Relaxed structures from a DFT study of CH2NH2 adsorbed on Si/Ti-terminated C54-TiSi2(131) (axes a < b < c)

They can include metastable forms and reference structures, such as a clean host or a free molecule. Learned potentials proposed many of the starting structures, and made any amorphous part.

A slab (CH4NSi48Ti24), relaxed in rev-vdW-DF2 with the first 36 atoms held:
78
Lattice="11.2998 0 0 -0.3276 9.7828 0 0 0 22.5" pbc="T T F"
Ti 2.534 0.134 6.02
Si -0.004 1.211 6
Si 8.731 2.317 6.04
Ti 6.192 3.394 6.02
Si 3.653 4.472 6
Si 1.088 5.578 6.04
Ti 9.849 6.655 6.02
Si 7.311 7.733 6
Si 4.746 8.839 6.04
Si 6.667 0.95 6.576
Si 4.103 2.057 6.615
Ti 1.564 3.134 6.596
Si 10.325 4.211 6.576
Si 7.76 5.317 6.615
Ti 5.221 6.395 6.596
Si 2.682 7.472 6.576
Si 0.117 8.578 6.615
Ti 8.879 9.656 6.596
Si 4.083 0.167 8.302
Si 1.518 1.274 8.342
Ti 10.279 2.351 8.322
Si 7.74 3.428 8.302
Si 5.175 4.535 8.342
Ti 2.636 5.612 8.322
Si 0.098 6.689 8.302
Si 8.832 7.796 8.342
Ti 6.294 8.873 8.322
Si 8.189 1.013 8.918
Ti 5.651 2.09 8.898
Si 3.112 3.168 8.878
Si 0.547 4.274 8.918
Ti 9.308 5.351 8.898
Si 6.769 6.428 8.878
Si 4.204 7.535 8.918
Ti 1.666 8.612 8.898
Si 10.427 9.69 8.878
Si 0.516 2.378 10.62
Si 4.172 5.649 10.618
Ti 10.373 7.839 10.646
Si 7.832 8.922 10.616
Si 5.607 0.258 10.686
Ti 3.046 1.33 10.678
Si 9.247 3.521 10.68
Ti 6.698 4.589 10.678
Si 1.623 6.779 10.676
Si 7.22 2.149 11.189
Ti 2.083 4.303 11.221
Si 10.883 5.415 11.164
Si 8.268 6.528 11.249
Ti 5.747 7.564 11.202
Si 3.252 8.664 11.175
Ti 9.726 1.046 11.287
Si 4.604 3.262 11.28
Si 0.634 9.763 11.323
Ti 7.164 0.28 12.911
Si 4.69 1.281 12.909
Ti 10.784 3.599 12.866
Si 8.315 4.569 12.914
Ti 3.157 6.805 12.884
Si 0.681 7.823 12.939
Si 9.328 8.907 12.887
Si 1.969 2.459 12.974
Si 5.631 5.733 12.954
Ti 6.192 3.273 13.447
Ti 9.876 6.514 13.425
Si 11.241 1.158 13.544
Si 8.672 2.208 13.532
Si 3.615 4.305 13.497
Si 1.114 5.391 13.532
Si 7.27 7.559 13.474
Si 4.765 8.641 13.506
Ti 2.262 9.772 13.499
C 0.288 0.593 15.391
N 1.766 0.343 15.53
H 10.733 9.434 15.588
H 2.226 1.2 15.86
H 11.251 1.351 16.115
H 1.626 9.398 16.23

A slab (CH4NSi48Ti24), relaxed in rev-vdW-DF2 with the first 36 atoms held:
78
Lattice="11.2998 0 0 -0.3276 9.7828 0 0 0 22.5" pbc="T T F"
Ti 2.534 0.134 6.02
Si -0.004 1.211 6
Si 8.731 2.317 6.04
Ti 6.192 3.394 6.02
Si 3.653 4.472 6
Si 1.088 5.578 6.04
Ti 9.849 6.655 6.02
Si 7.311 7.733 6
Si 4.746 8.839 6.04
Si 6.667 0.95 6.576
Si 4.103 2.057 6.615
Ti 1.564 3.134 6.596
Si 10.325 4.211 6.576
Si 7.76 5.317 6.615
Ti 5.221 6.395 6.596
Si 2.682 7.472 6.576
Si 0.117 8.578 6.615
Ti 8.879 9.656 6.596
Si 4.083 0.167 8.302
Si 1.518 1.274 8.342
Ti 10.279 2.351 8.322
Si 7.74 3.428 8.302
Si 5.175 4.535 8.342
Ti 2.636 5.612 8.322
Si 0.098 6.689 8.302
Si 8.832 7.796 8.342
Ti 6.294 8.873 8.322
Si 8.189 1.013 8.918
Ti 5.651 2.09 8.898
Si 3.112 3.168 8.878
Si 0.547 4.274 8.918
Ti 9.308 5.351 8.898
Si 6.769 6.428 8.878
Si 4.204 7.535 8.918
Ti 1.666 8.612 8.898
Si 10.427 9.69 8.878
Si 0.515 2.383 10.614
Si 4.173 5.66 10.628
Si 7.835 8.906 10.62
Si 5.599 0.258 10.676
Ti 3.045 1.327 10.667
Si 9.261 3.519 10.687
Ti 6.705 4.594 10.692
Si 1.623 6.781 10.68
Ti 10.37 7.848 10.674
Ti 9.727 1.03 11.238
Si 7.19 2.155 11.192
Ti 2.084 4.306 11.205
Si 10.888 5.407 11.175
Ti 5.748 7.573 11.224
Si 3.243 8.672 11.176
Si 0.95 0.005 11.294
Si 4.599 3.267 11.267
Si 8.274 6.524 11.275
Ti 7.153 0.266 12.869
Si 4.668 1.299 12.884
Ti 10.82 3.552 12.88
Ti 3.158 6.819 12.896
Si 0.705 7.802 12.907
Si 1.993 2.468 12.952
Si 8.321 4.55 12.972
Si 5.622 5.742 12.973
Si 9.335 8.952 12.952
Ti 2.561 0.003 13.44
Si 8.789 2.151 13.391
Ti 9.885 6.505 13.441
Si 0.024 1.062 13.51
Ti 6.167 3.289 13.493
Si 3.61 4.326 13.473
Si 1.111 5.386 13.524
Si 7.323 7.558 13.485
Si 4.75 8.672 13.515
H 7.276 0.519 14.945
C 7.899 1.459 15.018
N 6.96 2.549 15.446
H 8.633 1.203 15.8
H 7.485 3.301 15.907
H 6.268 2.198 16.119

A slab (CH4NSi48Ti24), relaxed in rev-vdW-DF2 with the first 36 atoms held:
78
Lattice="11.2998 0 0 -0.3276 9.7828 0 0 0 22.5" pbc="T T F"
Ti 2.534 0.134 6.02
Si -0.004 1.211 6
Si 8.731 2.317 6.04
Ti 6.192 3.394 6.02
Si 3.653 4.472 6
Si 1.088 5.578 6.04
Ti 9.849 6.655 6.02
Si 7.311 7.733 6
Si 4.746 8.839 6.04
Si 6.667 0.95 6.576
Si 4.103 2.057 6.615
Ti 1.564 3.134 6.596
Si 10.325 4.211 6.576
Si 7.76 5.317 6.615
Ti 5.221 6.395 6.596
Si 2.682 7.472 6.576
Si 0.117 8.578 6.615
Ti 8.879 9.656 6.596
Si 4.083 0.167 8.302
Si 1.518 1.274 8.342
Ti 10.279 2.351 8.322
Si 7.74 3.428 8.302
Si 5.175 4.535 8.342
Ti 2.636 5.612 8.322
Si 0.098 6.689 8.302
Si 8.832 7.796 8.342
Ti 6.294 8.873 8.322
Si 8.189 1.013 8.918
Ti 5.651 2.09 8.898
Si 3.112 3.168 8.878
Si 0.547 4.274 8.918
Ti 9.308 5.351 8.898
Si 6.769 6.428 8.878
Si 4.204 7.535 8.918
Ti 1.666 8.612 8.898
Si 10.427 9.69 8.878
Ti 6.693 4.587 10.644
Si 4.185 5.661 10.618
Si 7.827 8.913 10.621
Si 5.596 0.261 10.682
Ti 3.03 1.337 10.691
Si 0.501 2.396 10.656
Si 9.276 3.508 10.675
Si 1.622 6.778 10.684
Ti 10.365 7.844 10.684
Ti 2.115 4.3 11.148
Ti 9.716 1.03 11.247
Si 7.227 2.149 11.188
Si 10.899 5.386 11.188
Ti 5.747 7.57 11.212
Si 3.238 8.683 11.179
Si 0.931 0.001 11.307
Si 4.611 3.264 11.261
Si 8.255 6.532 11.262
Si 8.234 4.543 12.776
Ti 7.137 0.272 12.883
Si 4.669 1.287 12.909
Ti 3.179 6.823 12.874
Si 0.692 7.792 12.917
Si 1.935 2.526 12.986
Si 5.662 5.731 12.975
Si 9.303 8.933 12.988
Ti 10.73 3.665 13.075
Ti 2.528 0.028 13.44
Ti 6.183 3.256 13.438
Si 11.246 1.078 13.505
Si 8.685 2.135 13.531
Si 3.653 4.303 13.45
Si 1.283 5.309 13.453
Ti 9.902 6.387 13.503
Si 7.243 7.587 13.514
Si 4.747 8.664 13.524
C 9.952 4.822 15.167
H 10.669 4.059 15.521
H 8.945 4.577 15.524
N 10.306 6.185 15.596
H -0.012 6.304 15.855
H 9.694 6.589 16.308

A slab (CH4NSi48Ti24), relaxed in rev-vdW-DF2 with the first 36 atoms held:
78
Lattice="11.2998 0 0 -0.3276 9.7828 0 0 0 22.5" pbc="T T F"
Ti 2.534 0.134 6.02
Si -0.004 1.211 6
Si 8.731 2.317 6.04
Ti 6.192 3.394 6.02
Si 3.653 4.472 6
Si 1.088 5.578 6.04
Ti 9.849 6.655 6.02
Si 7.311 7.733 6
Si 4.746 8.839 6.04
Si 6.667 0.95 6.576
Si 4.103 2.057 6.615
Ti 1.564 3.134 6.596
Si 10.325 4.211 6.576
Si 7.76 5.317 6.615
Ti 5.221 6.395 6.596
Si 2.682 7.472 6.576
Si 0.117 8.578 6.615
Ti 8.879 9.656 6.596
Si 4.083 0.167 8.302
Si 1.518 1.274 8.342
Ti 10.279 2.351 8.322
Si 7.74 3.428 8.302
Si 5.175 4.535 8.342
Ti 2.636 5.612 8.322
Si 0.098 6.689 8.302
Si 8.832 7.796 8.342
Ti 6.294 8.873 8.322
Si 8.189 1.013 8.918
Ti 5.651 2.09 8.898
Si 3.112 3.168 8.878
Si 0.547 4.274 8.918
Ti 9.308 5.351 8.898
Si 6.769 6.428 8.878
Si 4.204 7.535 8.918
Ti 1.666 8.612 8.898
Si 10.427 9.69 8.878
Si 0.519 2.385 10.619
Si 4.172 5.653 10.628
Si 7.837 8.911 10.628
Si 5.605 0.256 10.679
Ti 3.048 1.329 10.68
Si 9.253 3.529 10.687
Ti 6.701 4.591 10.678
Si 1.612 6.785 10.689
Ti 10.37 7.854 10.688
Ti 9.73 1.054 11.211
Si 7.23 2.15 11.182
Ti 2.095 4.298 11.186
Si 10.887 5.407 11.197
Ti 5.748 7.56 11.195
Si 3.242 8.667 11.177
Si 4.608 3.262 11.274
Si 8.274 6.516 11.304
Si 0.629 9.781 11.289
Ti 7.137 0.287 12.897
Si 4.687 1.277 12.893
Ti 10.79 3.531 12.886
Si 8.324 4.536 12.927
Ti 3.143 6.807 12.89
Si 9.299 8.991 12.938
Si 1.965 2.474 12.96
Si 5.633 5.725 12.98
Si 0.7 7.805 12.95
Ti 2.559 0.002 13.434
Ti 6.202 3.253 13.441
Si 11.262 1.039 13.511
Si 8.73 2.131 13.531
Si 3.614 4.31 13.473
Si 1.143 5.322 13.497
Si 7.222 7.575 13.464
Si 4.763 8.627 13.514
Ti 9.865 6.522 13.556
C 10.46 7.216 15.538
N 9.573 6.085 15.663
H 0.166 7.042 15.929
H 10.021 8.156 15.883
H 9.981 5.217 16.01
H 8.648 6.25 16.061
